Relaxed surfaces of ZnMg3O4 (I4/mmm)

Miller indices refer to the conventional cell with roughly a = 4.2 Å, c = 8.4 Å. A slab's termination, or an adsorbate's site, needn't be the most stable one. Unless it was free, the lattice is the bulk crystal's, which may come from another functional.

A (112) slab (9 Mg, 12 O and 3 Zn atoms), relaxed in RPBE:
24
Lattice="5.295 0 0 0 6.104 0 0 0 21.8484" pbc="T T F"
Zn 1.057 5.464 6.886
O 4.802 0.221 7.122
O 2.337 4.225 7.054
Mg 3.844 4.892 8.226
Mg 4.561 1.447 8.655
Mg 1.746 3.183 8.653
O 3.605 3.093 9.326
O 0.944 1.685 9.686
O 3.624 0.086 9.756
O 0.974 4.588 9.783
Mg 2.665 1.489 10.924
Zn 0.018 3.181 10.924
Mg 2.665 4.8 10.924
Mg 0.018 6.026 10.924
O 1.706 0.086 12.092
O 4.357 4.588 12.066
O 4.387 1.685 12.163
O 1.726 3.093 12.523
Mg 0.77 1.447 13.194
Mg 3.585 3.183 13.196
Mg 1.486 4.892 13.622
O 0.529 0.221 14.726
O 2.994 4.225 14.795
Zn 4.273 5.464 14.962

A (112) slab with H added as an adsorbate (1 H, 9 Mg, 12 O and 3 Zn atoms, net moment 0.2 μB), relaxed in RPBE with the first 14 atoms held:
25
Lattice="5.295 0 0 0 6.104 0 0 0 21.8484" pbc="T T F"
Zn 1.057 5.464 5.636
O 2.337 4.225 5.804
O 4.802 0.221 5.872
Mg 3.844 4.892 6.976
Mg 4.561 1.447 7.405
Mg 1.746 3.183 7.403
O 3.605 3.093 8.076
O 0.944 1.685 8.436
O 3.624 0.086 8.506
O 0.974 4.588 8.533
Mg 2.665 1.489 9.674
Zn 0.018 3.181 9.674
Mg 2.665 4.8 9.674
Mg 0.018 6.026 9.674
O 1.734 0.081 10.847
O 1.884 3.121 10.81
O 4.458 1.68 11.02
O 4.45 4.611 11.059
Mg 3.458 3.13 11.99
Mg 0.991 1.538 12.13
Mg 1.008 4.777 12.199
Zn 3.823 0.126 12.681
O 1.831 3.162 13.314
O 0.311 0.123 13.359
H 1.839 3.146 14.284

A (112) slab with H added as an adsorbate (1 H, 9 Mg, 12 O and 3 Zn atoms), relaxed in RPBE with the first 14 atoms held:
25
Lattice="5.295 0 0 0 6.104 0 0 0 21.8484" pbc="T T F"
Zn 1.057 5.464 5.636
O 2.337 4.225 5.804
O 4.802 0.221 5.872
Mg 3.844 4.892 6.976
Mg 4.561 1.447 7.405
Mg 1.746 3.183 7.403
O 3.605 3.093 8.076
O 0.944 1.685 8.436
O 3.624 0.086 8.506
O 0.974 4.588 8.533
Mg 2.665 1.489 9.674
Zn 0.018 3.181 9.674
Mg 2.665 4.8 9.674
Mg 0.018 6.026 9.674
O 4.373 4.492 10.827
O 1.698 0.066 10.893
O 1.764 3.012 11.149
O 4.289 1.457 11.184
H 3.9 0.675 11.641
Mg 3.544 3.218 12.095
Mg 0.899 1.456 12.151
Mg 1.264 4.798 12.415
O 0.365 0.148 13.507
O 2.78 4.207 13.597
Zn 4.102 5.417 13.971

A (112) slab (9 Mg, 12 O and 3 Zn atoms), relaxed in RPBE with the first 14 atoms held:
24
Lattice="5.295 0 0 0 6.104 0 0 0 21.8484" pbc="T T F"
Zn 1.057 5.464 5.636
O 2.337 4.225 5.804
O 4.802 0.221 5.872
Mg 3.844 4.892 6.976
Mg 4.561 1.447 7.405
Mg 1.746 3.183 7.403
O 3.605 3.093 8.076
O 0.944 1.685 8.436
O 3.624 0.086 8.506
O 0.974 4.588 8.533
Mg 2.665 1.489 9.674
Zn 0.018 3.181 9.674
Mg 2.665 4.8 9.674
Mg 0.018 6.026 9.674
O 1.931 3.109 10.572
O 4.447 1.701 10.974
O 4.441 4.621 11.029
O 1.904 0.088 11.172
Mg 3.277 3.163 11.968
Zn 3.648 0.139 12.208
Mg 0.823 1.649 12.347
Mg 0.824 4.771 12.502
O 1.741 3.188 13.199
O 5.15 0.182 13.315
